Relaxed structures from a DFT study of BF3 adsorbed on a free monolayer of MoS2

They can include metastable forms and reference structures, such as a clean host or a free molecule. Learned potentials proposed many of the starting structures, and made any amorphous part.

A slab (BF3Mo16S32), relaxed in r2SCAN+rVV10 with the first atom held:
52
Lattice="12.6927 0 0 -6.3464 10.9922 0 0 0 20" pbc="T T F"
S 1.587 0.916 5
S 4.762 0.916 4.999
S 7.933 0.916 5
S 11.104 0.916 4.998
S -0.001 3.666 4.999
S 3.175 3.666 4.998
S 6.347 3.664 5.001
S 9.52 3.664 5.001
S -1.586 6.412 5
S 1.587 6.412 5
S 4.761 6.412 5
S 7.933 6.412 5.001
S -3.172 9.158 4.998
S 0.001 9.16 5
S 3.173 9.16 5
S 6.346 9.159 4.999
Mo -0.004 1.834 6.553
Mo 3.178 1.835 6.553
Mo 6.347 1.832 6.556
Mo 9.52 1.832 6.555
Mo -1.586 4.58 6.556
Mo 1.587 4.579 6.555
Mo 4.76 4.58 6.555
Mo 7.933 4.58 6.556
Mo -3.172 7.328 6.555
Mo 0 7.328 6.556
Mo 3.174 7.328 6.556
Mo 6.347 7.328 6.556
Mo -4.759 10.071 6.553
Mo -1.587 10.076 6.555
Mo 1.587 10.076 6.556
Mo 4.761 10.077 6.555
S 1.587 0.916 8.094
S 4.76 0.916 8.112
S 7.933 0.916 8.111
S 11.105 0.916 8.111
S 0.001 3.664 8.112
S 3.174 3.665 8.111
S 6.347 3.664 8.111
S 9.52 3.664 8.111
S -1.586 6.412 8.111
S 1.587 6.411 8.111
S 4.76 6.412 8.111
S 7.934 6.412 8.111
S -3.172 9.159 8.111
S 0 9.161 8.111
S 3.174 9.161 8.111
S 6.347 9.161 8.112
B 1.585 0.917 11.021
F 0.344 1.349 11.054
F 2.58 1.776 11.055
F -4.514 10.618 11.056

A slab (BF3Mo16S32), relaxed in r2SCAN+rVV10 with the first atom held:
52
Lattice="12.6927 0 0 -6.3464 10.9922 0 0 0 20" pbc="T T F"
S 1.587 0.916 5
S 4.762 0.916 4.999
S 7.933 0.916 5.002
S 11.104 0.916 4.999
S -0.001 3.666 5
S 3.175 3.666 4.999
S 6.347 3.664 5.002
S 9.52 3.664 5.002
S -1.586 6.412 5.002
S 1.587 6.413 5.002
S 4.76 6.412 5.002
S 7.933 6.412 5.002
S -3.172 9.158 4.999
S 0.001 9.16 5.002
S 3.173 9.16 5.002
S 6.346 9.158 5
Mo -0.004 1.835 6.553
Mo 3.178 1.835 6.553
Mo 6.347 1.832 6.557
Mo 9.52 1.832 6.557
Mo -1.586 4.58 6.557
Mo 1.587 4.579 6.556
Mo 4.76 4.58 6.557
Mo 7.933 4.58 6.558
Mo -3.172 7.328 6.557
Mo 0 7.328 6.557
Mo 3.174 7.328 6.557
Mo 6.347 7.328 6.557
Mo -4.759 10.071 6.553
Mo -1.587 10.077 6.556
Mo 1.587 10.077 6.557
Mo 4.761 10.077 6.556
S 1.587 0.916 8.093
S 4.76 0.916 8.113
S 7.933 0.916 8.113
S 11.107 0.916 8.112
S 0 3.664 8.113
S 3.174 3.664 8.112
S 6.347 3.664 8.113
S 9.52 3.664 8.113
S -1.586 6.412 8.113
S 1.587 6.411 8.112
S 4.76 6.412 8.113
S 7.933 6.412 8.113
S -3.173 9.16 8.112
S 0 9.161 8.112
S 3.174 9.161 8.112
S 6.347 9.16 8.113
B 1.586 0.917 11.006
F 0.433 1.548 11.041
F 2.71 1.599 11.041
F -4.73 10.595 11.041

A slab (BF3Mo16S32), relaxed in r2SCAN+rVV10 with the first atom held:
52
Lattice="12.6927 0 0 -6.3464 10.9922 0 0 0 20" pbc="T T F"
S 1.587 0.916 5
S 4.762 0.916 4.999
S 7.933 0.916 5
S 11.105 0.916 4.999
S 0 3.666 4.999
S 3.174 3.666 4.999
S 6.347 3.664 5
S 9.52 3.664 5
S -1.586 6.412 5
S 1.587 6.412 5.001
S 4.76 6.412 5
S 7.933 6.412 5
S -3.172 9.159 4.999
S 0.001 9.16 5.001
S 3.173 9.16 5.001
S 6.345 9.159 4.998
Mo -0.004 1.835 6.553
Mo 3.178 1.835 6.553
Mo 6.347 1.832 6.555
Mo 9.52 1.832 6.555
Mo -1.586 4.58 6.555
Mo 1.587 4.579 6.556
Mo 4.76 4.58 6.555
Mo 7.933 4.58 6.556
Mo -3.172 7.328 6.555
Mo 0 7.328 6.557
Mo 3.174 7.328 6.557
Mo 6.347 7.328 6.555
Mo -4.759 10.071 6.553
Mo -1.587 10.077 6.556
Mo 1.587 10.076 6.557
Mo 4.761 10.077 6.556
S 1.587 0.916 8.094
S 4.761 0.917 8.111
S 7.933 0.916 8.111
S 11.106 0.917 8.111
S -0.001 3.665 8.111
S 3.175 3.664 8.111
S 6.347 3.664 8.111
S 9.52 3.664 8.111
S -1.587 6.412 8.111
S 1.587 6.411 8.112
S 4.761 6.412 8.111
S 7.933 6.412 8.111
S -3.173 9.159 8.111
S 0 9.161 8.112
S 3.174 9.161 8.112
S 6.347 9.159 8.111
B 1.587 0.925 11.017
F 1.557 2.239 11.046
F 0.464 0.242 11.054
F 2.74 0.294 11.054
